Relaxed crystal structures

ZnAl4 (R-3m), relaxed in r2SCAN:
{"group": "R-3m", "cell": {"a": 2.819, "c": 68.172}, "sites": [["Zn", "6c", 0, 0, 0.3491], ["Al", "6c", 0, 0, 0.0483], ["Al", "6c", 0, 0, 0.1497], ["Al", "6c", 0, 0, 0.2514], ["Al", "6c", 0, 0, 0.4493]]}

HgAl4 (R-3m), relaxed in r2SCAN:
{"group": "R-3m", "cell": {"a": 2.881, "c": 74.411}, "sites": [["Hg", "6c", 0, 0, 0.3549], ["Al", "6c", 0, 0, 0.0594], ["Al", "6c", 0, 0, 0.1514], ["Al", "6c", 0, 0, 0.2432], ["Al", "6c", 0, 0, 0.4541]]}

HgAl4 (P-3), relaxed in r2SCAN:
{"group": "P-3", "cell": {"a": 5.649, "c": 19.317}, "sites": [["Hg", "6g", 0.3366, 0.005, 0.0652], ["Al", "2d", "2/3", "1/3", 0.1978], ["Al", "6g", 0.1635, 0.3338, 0.2006], ["Al", "2c", 0, 0, 0.3208], ["Al", "6g", 0.4996, 0.001, 0.3204], ["Al", "2d", "1/3", "2/3", 0.4395], ["Al", "6g", 0.8333, 0.6667, 0.44]]}

AgAl4 (R-3m), relaxed in r2SCAN:
{"group": "R-3m", "cell": {"a": 2.861, "c": 68.507}, "sites": [["Ag", "6c", 0, 0, 0.351], ["Al", "6c", 0, 0, 0.0502], ["Al", "6c", 0, 0, 0.15], ["Al", "6c", 0, 0, 0.2499], ["Al", "6c", 0, 0, 0.45]]}

HgAl4 (Pmmn), relaxed in r2SCAN:
{"group": "Pmmn", "origin": 2, "cell": {"a": 2.829, "b": 3.994, "c": 31.658}, "sites": [["Hg", "2a", 0.25, 0.25, 0.0361], ["Hg", "2a", 0.25, 0.25, 0.8914], ["Al", "2a", 0.25, 0.25, 0.1662], ["Al", "2a", 0.25, 0.25, 0.7892], ["Al", "2a", 0.25, 0.25, 0.2554], ["Al", "2a", 0.25, 0.25, 0.7003], ["Al", "2a", 0.25, 0.25, 0.3443], ["Al", "2a", 0.25, 0.25, 0.6111], ["Al", "2a", 0.25, 0.25, 0.4332], ["Al", "2a", 0.25, 0.25, 0.5222]]}

InAl4 (P-3), relaxed in r2SCAN:
{"group": "P-3", "cell": {"a": 5.644, "c": 19.771}, "sites": [["In", "6g", 0.3382, 0.0081, 0.0698], ["Al", "2d", "2/3", "1/3", 0.2043], ["Al", "6g", 0.1679, 0.334, 0.2079], ["Al", "2c", 0, 0, 0.3249], ["Al", "6g", 0.4992, 0.0012, 0.3246], ["Al", "2d", "1/3", "2/3", 0.4409], ["Al", "6g", 0.8335, 0.6667, 0.4413]]}

HgAl4 (Cmcm), relaxed in r2SCAN:
{"group": "Cmcm", "cell": {"a": 4.002, "b": 89.787, "c": 3.993}, "sites": [["Hg", "4c", 0, 0.1897, 0.25], ["Hg", "4c", 0, 0.2951, 0.25], ["Hg", "4c", 0, 0.2239, 0.25], ["Hg", "4c", 0, 0.2593, 0.25], ["Al", "4c", 0, 0.0111, 0.25], ["Al", "4c", 0, 0.4889, 0.25], ["Al", "4c", 0, 0.9667, 0.25], ["Al", "4c", 0, 0.5333, 0.25], ["Al", "4c", 0, 0.0554, 0.25], ["Al", "4c", 0, 0.4446, 0.25], ["Al", "4c", 0, 0.9223, 0.25], ["Al", "4c", 0, 0.5777, 0.25], ["Al", "4c", 0, 0.0999, 0.25], ["Al", "4c", 0, 0.4001, 0.25], ["Al", "4c", 0, 0.8779, 0.25], ["Al", "4c", 0, 0.6221, 0.25], ["Al", "4c", 0, 0.1442, 0.25], ["Al", "4c", 0, 0.3555, 0.25], ["Al", "4c", 0, 0.8335, 0.25], ["Al", "4c", 0, 0.6665, 0.25]]}

HgAl4 (P21/m), relaxed in r2SCAN:
{"group": "P2_1/m", "cell": {"a": 4, "b": 3.999, "c": 33.733, "beta": 90.42}, "sites": [["Hg", "2e", 0.0503, 0.25, 0.3861], ["Hg", "2e", 0.6117, 0.75, 0.4283], ["Hg", "2e", 0.2082, 0.25, 0.477], ["Al", "2e", 0.0026, 0.25, 0.0292], ["Al", "2e", 0.5027, 0.75, 0.0293], ["Al", "2e", 0.0086, 0.75, 0.0884], ["Al", "2e", 0.5082, 0.25, 0.0885], ["Al", "2e", 0.0136, 0.25, 0.1473], ["Al", "2e", 0.5136, 0.75, 0.1473], ["Al", "2e", 0.0189, 0.75, 0.2062], ["Al", "2e", 0.5192, 0.25, 0.2062], ["Al", "2e", 0.0251, 0.25, 0.2652], ["Al", "2e", 0.5244, 0.75, 0.2659], ["Al", "2e", 0.0298, 0.75, 0.3244], ["Al", "2e", 0.531, 0.25, 0.3245]]}
